Relaxed surfaces of Be30Si3La2 (P-6)

Miller indices refer to the conventional cell with roughly a = 3.9 Å, c = 26.6 Å. A slab's termination, or an adsorbate's site, needn't be the most stable one. Unless it was free, the lattice is the bulk crystal's, which may come from another functional.

A (0001) slab with Be26Si beyond the crystal's formula (Be116La6Si10), relaxed in PBEsol:
132
Lattice="3.9269 0 0 0 6.8016 0 0 0 64.4827" pbc="T T F"
La 0.938 0.03 9.36
Si 2.794 2.24 9.646
Si 2.794 4.623 9.645
Be 0.828 3.431 9.798
Be 3.21 1.116 11.715
Be 1.33 2.24 11.671
Be 3.37 3.431 11.693
Be 1.33 4.622 11.671
Be 3.21 5.747 11.715
Be 1.196 0.03 12.003
Be 0 2.278 13.545
Be 1.969 3.431 13.516
Be 0 4.585 13.544
Be 1.933 1.175 13.608
Be 1.933 5.687 13.609
Be 3.858 0.03 13.653
Be 3.255 3.431 15.33
Be 1.281 0.03 15.413
Be 3.245 1.167 15.377
Be 1.286 2.298 15.356
Be 1.285 4.564 15.356
Be 3.245 5.695 15.377
Be 3.907 2.298 17.142
Be 1.946 3.431 17.141
Be 3.907 4.565 17.141
Be 3.9 0.03 17.175
Be 1.935 1.163 17.158
Be 1.935 5.699 17.159
Be 1.285 0.03 18.95
Be 3.247 1.164 18.937
Be 1.284 2.296 18.931
Be 3.25 3.431 18.924
Be 1.284 4.566 18.931
Be 3.247 5.698 18.937
Be 3.903 0.03 20.735
Be 1.94 1.163 20.712
Be 3.905 2.297 20.709
Be 1.941 3.431 20.725
Be 3.905 4.566 20.706
Be 1.94 5.699 20.715
Be 1.284 0.031 22.504
Be 3.248 1.163 22.5
Be 1.286 2.297 22.498
Be 3.249 3.432 22.496
Be 1.285 4.565 22.498
Be 3.249 5.699 22.5
Be 3.904 0.03 24.335
Be 1.941 1.164 24.257
Be 3.905 2.296 24.263
Be 1.939 3.431 24.333
Be 3.904 4.566 24.254
Be 1.942 5.698 24.265
Be 1.302 0.039 26.067
Be 3.232 1.174 26.066
Be 1.285 2.277 26.066
Be 3.268 3.44 26.064
Be 1.269 4.575 26.066
Be 3.248 5.679 26.066
Be 1.941 1.164 27.872
Be 3.904 4.565 27.87
Si 3.904 2.297 27.996
Si 1.941 5.699 27.997
La 3.905 0.03 30.068
La 1.941 3.431 30.068
Si 1.941 1.164 32.241
Be 3.905 2.297 32.241
Si 3.904 4.564 32.241
Be 1.941 5.698 32.241
La 3.905 0.03 34.415
La 1.941 3.431 34.415
Si 3.904 2.297 36.487
Si 1.941 5.699 36.485
Be 1.941 1.164 36.611
Be 3.904 4.565 36.613
Be 1.302 0.039 38.416
Be 3.232 1.174 38.416
Be 1.285 2.277 38.417
Be 3.268 3.44 38.418
Be 1.269 4.575 38.417
Be 3.248 5.679 38.416
Be 3.904 0.03 40.147
Be 1.941 1.164 40.226
Be 3.905 2.296 40.22
Be 1.939 3.431 40.15
Be 3.904 4.566 40.229
Be 1.942 5.698 40.217
Be 1.284 0.031 41.978
Be 3.248 1.163 41.982
Be 1.286 2.297 41.985
Be 3.249 3.432 41.986
Be 1.285 4.565 41.985
Be 3.249 5.699 41.982
Be 3.903 0.03 43.748
Be 1.94 1.163 43.77
Be 3.905 2.297 43.774
Be 1.941 3.431 43.758
Be 3.905 4.566 43.777
Be 1.94 5.699 43.768
Be 1.285 0.03 45.533
Be 3.247 1.164 45.545
Be 3.247 5.698 45.545
Be 1.284 2.296 45.551
Be 3.25 3.431 45.559
Be 1.284 4.566 45.551
Be 3.9 0.03 47.308
Be 1.935 1.163 47.325
Be 3.907 2.298 47.341
Be 1.946 3.431 47.341
Be 3.907 4.565 47.342
Be 1.935 5.699 47.324
Be 1.281 0.03 49.07
Be 3.245 1.167 49.105
Be 1.286 2.298 49.127
Be 1.285 4.564 49.127
Be 3.245 5.695 49.106
Be 3.255 3.431 49.153
Be 3.858 0.03 50.83
Be 1.933 1.175 50.874
Be 0 2.278 50.938
Be 0 4.585 50.939
Be 1.933 5.687 50.874
Be 1.969 3.431 50.967
Be 1.196 0.03 52.48
Be 3.21 1.116 52.767
Be 1.33 2.24 52.812
Be 3.37 3.431 52.79
Be 1.33 4.622 52.812
Be 3.21 5.747 52.767
Be 0.828 3.431 54.685
Si 2.794 2.24 54.837
Si 2.794 4.623 54.837
La 0.938 0.03 55.123

A (0001) slab with Si4 beyond the crystal's formula (Be60La4Si10), relaxed in PBEsol:
74
Lattice="3.9269 0 0 0 6.8016 0 0 0 42.2363" pbc="T T F"
Si 3.925 4.455 7.707
Si 1.962 5.708 7.664
Be 0 2.235 7.83
Si 1.963 1.21 7.932
La 1.964 3.428 9.976
La 3.925 6.773 9.983
Si 3.923 2.27 12.041
Si 1.966 5.666 12.082
Be 1.96 1.139 12.176
Be 0.003 4.529 12.188
Be 1.328 0.012 13.994
Be 3.257 1.144 13.982
Be 1.308 2.251 13.986
Be 3.287 3.409 13.991
Be 1.291 4.542 14.002
Be 3.274 5.647 13.996
Be 3.926 0 15.727
Be 1.963 3.399 15.73
Be 1.964 1.135 15.799
Be 0.002 2.266 15.786
Be 0 4.536 15.8
Be 1.964 5.667 15.794
Be 1.309 0.001 17.556
Be 3.272 1.133 17.554
Be 1.309 2.267 17.556
Be 3.271 3.402 17.556
Be 1.308 4.534 17.559
Be 3.273 5.668 17.557
Be 0.001 0 19.331
Be 1.965 1.134 19.342
Be 0.001 2.267 19.339
Be 1.964 3.401 19.331
Be 0.001 4.535 19.342
Be 1.965 5.668 19.341
Be 1.311 0.001 21.118
Be 3.271 1.135 21.118
Be 1.308 2.265 21.118
Be 3.274 3.402 21.118
Be 1.307 4.536 21.118
Be 3.272 5.667 21.118
Be 0.001 0 22.906
Be 1.965 1.134 22.894
Be 0.001 2.267 22.897
Be 1.964 3.401 22.905
Be 0.001 4.535 22.894
Be 1.965 5.668 22.895
Be 1.309 0.001 24.68
Be 3.272 1.133 24.682
Be 1.309 2.267 24.681
Be 3.271 3.402 24.68
Be 1.308 4.534 24.678
Be 3.273 5.668 24.679
Be 1.964 1.135 26.438
Be 0 4.536 26.436
Be 1.964 5.667 26.442
Be 3.926 0 26.509
Be 0.002 2.266 26.451
Be 1.963 3.399 26.507
Be 1.328 0.012 28.242
Be 3.287 3.409 28.246
Be 1.291 4.542 28.234
Be 3.274 5.647 28.24
Be 3.257 1.144 28.254
Be 1.308 2.251 28.25
Be 0.003 4.529 30.049
Be 1.96 1.139 30.061
Si 3.923 2.27 30.195
Si 1.966 5.666 30.154
La 1.964 3.428 32.26
La 3.925 6.773 32.253
Si 1.963 1.21 34.304
Be 0 2.235 34.406
Si 3.925 4.455 34.529
Si 1.962 5.708 34.572

A (0001) slab with Be4La4Si8 beyond the crystal's formula (Be64La8Si14), relaxed in PBEsol:
86
Lattice="3.9269 0 0 0 6.8016 0 0 0 50.9731" pbc="T T F"
Si 0.001 4.488 7.646
Si 1.964 5.743 7.727
Be 1.964 1.166 7.843
Si 0 2.199 7.968
La 1.964 3.439 10.005
La 0 6.766 9.986
Si 1.964 1.139 12.163
Be 0 2.267 12.171
Si 0 4.537 12.218
Be 1.964 5.678 12.185
La 0 0.006 14.356
La 1.964 3.401 14.367
Si 0 2.268 16.434
Si 1.963 5.67 16.428
Be 1.964 1.135 16.556
Be 3.927 4.537 16.555
Be 1.326 0.009 18.357
Be 3.255 1.145 18.359
Be 1.308 2.248 18.359
Be 3.289 3.411 18.36
Be 1.291 4.545 18.358
Be 3.271 5.648 18.358
Be 3.926 0 20.092
Be 1.962 3.401 20.093
Be 1.964 1.135 20.167
Be 0.001 2.267 20.159
Be 0 4.536 20.167
Be 1.964 5.667 20.158
Be 1.308 0.001 21.923
Be 3.271 1.133 21.924
Be 1.309 2.267 21.924
Be 3.271 3.402 21.924
Be 1.307 4.534 21.924
Be 3.272 5.667 21.924
Be 0 0 23.698
Be 1.964 1.133 23.71
Be 0.001 2.267 23.709
Be 1.964 3.401 23.698
Be 0.001 4.534 23.71
Be 1.964 5.667 23.708
Be 1.31 0 25.487
Be 3.27 1.135 25.487
Be 1.307 2.265 25.487
Be 3.273 3.401 25.487
Be 1.306 4.535 25.487
Be 3.271 5.666 25.487
Be 0 0 27.275
Be 1.964 1.133 27.263
Be 0.001 2.267 27.264
Be 1.964 3.401 27.275
Be 0.001 4.534 27.263
Be 1.964 5.667 27.265
Be 3.271 1.133 29.049
Be 1.309 2.267 29.049
Be 3.271 3.402 29.049
Be 1.307 4.534 29.049
Be 3.272 5.667 29.049
Be 1.308 0.001 29.05
Be 1.964 1.135 30.806
Be 0.001 2.267 30.814
Be 0 4.536 30.806
Be 1.964 5.667 30.815
Be 3.926 0 30.881
Be 1.962 3.401 30.88
Be 1.326 0.009 32.616
Be 3.255 1.145 32.614
Be 1.308 2.248 32.614
Be 3.289 3.411 32.613
Be 1.291 4.545 32.616
Be 3.271 5.648 32.616
Be 1.964 1.135 34.417
Be 3.927 4.537 34.418
Si 0 2.268 34.539
Si 1.963 5.67 34.545
La 0 0.006 36.617
La 1.964 3.401 36.607
Si 1.964 1.139 38.81
Be 0 2.267 38.803
Si 0 4.537 38.755
Be 1.964 5.678 38.789
La 1.964 3.439 40.968
La 0 6.766 40.987
Si 0 2.199 43.005
Be 1.964 1.166 43.13
Si 1.964 5.743 43.246
Si 0.001 4.488 43.327

A (0001) slab with BeLa2Si beyond the crystal's formula (Be31La4Si4), relaxed in PBEsol:
39
Lattice="3.9269 0 0 -1.9635 3.4008 0 0 0 46.5861" pbc="T T F"
La 0 0 7.935
Be 0 2.267 9.937
Si 1.963 1.134 9.997
La 0 0 12.177
Si 0 2.267 14.25
Be 1.963 1.134 14.373
Be 1.326 0.01 16.176
Be 3.255 1.143 16.176
Be 1.309 2.248 16.176
Be 0 0 17.909
Be 1.963 1.134 17.984
Be 0 2.267 17.975
Be 1.31 0.001 19.737
Be 3.271 1.134 19.737
Be 1.309 2.266 19.737
Be 0 0 21.507
Be 1.963 1.134 21.519
Be 0 2.267 21.517
Be 1.311 0.001 23.293
Be 3.271 1.135 23.293
Be 1.308 2.265 23.293
Be 0 0 25.079
Be 1.963 1.134 25.067
Be 0 2.267 25.069
Be 1.31 0.001 26.849
Be 3.271 1.134 26.849
Be 1.309 2.266 26.849
Be 1.963 1.134 28.602
Be 0 2.267 28.611
Be 0 0 28.677
Be 1.326 0.01 30.41
Be 3.255 1.143 30.41
Be 1.309 2.248 30.41
Be 1.963 1.134 32.213
Si 0 2.267 32.337
La 0 0 34.409
Si 1.963 1.134 36.589
Be 0 2.267 36.649
La 0 0 38.651
